Relaxed surfaces of FeCu2S3 (Imm2)

Miller indices refer to the conventional cell with roughly a = 11.1 Å, b = 3.7 Å, c = 5.2 Å. A slab's termination, or an adsorbate's site, needn't be the most stable one. Unless it was free, the lattice is the bulk crystal's, which may come from another functional.

A (011) slab with CO2H added as an adsorbate (1 C, 8 Cu, 4 Fe, 1 H, 2 O and 12 S atoms, net moment 0.4 μB), relaxed in r2SCAN with the first 12 atoms held:
28
Lattice="6.3781 0 0 3.1546 5.5434 0 0 0 23.951" pbc="T T F"
S 4.26 0.134 6.441
S 7.309 1.908 6.441
Cu 3.092 1.948 6.595
Cu 6.31 3.82 6.595
S 4.132 3.863 6.55
Fe 6.298 0.139 7.316
Cu 4.194 0.037 8.839
Cu 7.426 1.917 8.839
Fe 4.187 3.768 8.851
S 2.077 0.062 9.588
S 5.254 1.932 9.593
S 8.452 3.769 9.588
Cu 2.107 0.1 11.874
Fe 5.26 1.95 11.89
Cu 8.428 3.759 11.874
S 6.319 0.109 12.613
S 3.144 1.945 12.621
S 6.306 3.787 12.608
Fe 0.06 0.088 14.888
Cu 3.008 2.01 14.912
Cu 6.224 3.731 14.904
S 4.203 0.096 15.552
S 4.119 3.808 15.645
S 7.304 1.93 15.704
C 4.153 0.1 17.434
H 5.648 1.306 17.38
O 5.039 0.879 18.014
O 6.49 4.989 17.99

A (011) slab (8 Cu, 4 Fe and 12 S atoms, net moment 1 μB), relaxed in r2SCAN with the first 12 atoms held:
24
Lattice="6.3781 0 0 3.1546 5.5434 0 0 0 23.951" pbc="T T F"
S 4.26 0.134 6.441
S 7.309 1.908 6.441
Cu 3.092 1.948 6.595
Cu 6.31 3.82 6.595
S 4.132 3.863 6.55
Fe 6.298 0.139 7.316
Cu 4.194 0.037 8.839
Cu 7.426 1.917 8.839
Fe 4.187 3.768 8.851
S 2.077 0.062 9.588
S 5.254 1.932 9.593
S 8.452 3.769 9.588
Cu 2.09 0.099 11.864
Fe 5.251 1.938 11.893
Cu 8.412 3.775 11.864
S 6.315 0.108 12.622
S 3.125 1.948 12.597
S 6.293 3.791 12.596
Fe 6.311 0.113 14.94
Cu 3.103 1.955 14.908
Cu 6.296 3.811 14.907
S 4.136 3.852 15.548
S 4.218 0.115 15.563
S 7.343 1.934 15.565

A (011) slab with CO2H added as an adsorbate (1 C, 8 Cu, 4 Fe, 1 H, 2 O and 12 S atoms, net moment 1 μB), relaxed in r2SCAN with the first 12 atoms held:
28
Lattice="6.3781 0 0 3.1546 5.5434 0 0 0 23.951" pbc="T T F"
S 4.2 0.15 5.891
S 7.325 1.967 5.891
S 4.116 3.89 5.902
Fe 6.292 0.148 6.522
Cu 3.085 1.991 6.536
Cu 6.276 3.847 6.536
S 6.295 0.144 8.839
S 3.114 1.98 8.844
S 6.271 3.816 8.844
Cu 2.088 0.128 9.593
Fe 5.227 1.979 9.581
Cu 8.388 3.792 9.593
S 8.393 3.799 11.849
S 2.089 0.124 11.854
S 5.257 1.913 11.85
Fe 4.174 3.793 12.443
Cu 4.179 0.062 12.733
Cu 7.407 1.943 12.693
S 4.166 3.77 14.703
S 4.272 0.017 15.029
Cu 3.086 1.857 14.96
S 7.276 1.977 14.988
Fe 0.053 0.015 15.658
Cu 6.196 3.799 15.709
O 3.625 5.251 17.508
O 5.603 4.155 17.607
C 4.592 4.67 18.105
H 4.49 4.638 19.2

A (011) slab (8 Cu, 4 Fe and 12 S atoms, net moment 0.7 μB), relaxed in r2SCAN with the first 12 atoms held:
24
Lattice="6.3781 0 0 3.1546 5.5434 0 0 0 23.951" pbc="T T F"
S 4.2 0.15 5.891
S 7.325 1.967 5.891
S 4.116 3.89 5.902
Fe 6.292 0.148 6.522
Cu 3.085 1.991 6.536
Cu 6.276 3.847 6.536
S 6.295 0.144 8.839
S 3.114 1.98 8.844
S 6.271 3.816 8.844
Cu 2.088 0.128 9.593
Fe 5.227 1.979 9.581
Cu 8.388 3.792 9.593
S 2.025 0.113 11.868
S 5.268 1.902 11.858
S 8.427 3.836 11.869
Fe 4.2 3.739 12.531
Cu 4.095 0.075 12.75
Cu 7.435 2.017 12.75
Fe 6.298 0.127 14.097
Cu 3.093 1.912 14.825
S 4.142 3.835 14.829
Cu 6.331 3.795 14.83
S 4.286 0.11 15.08
S 7.308 1.867 15.08
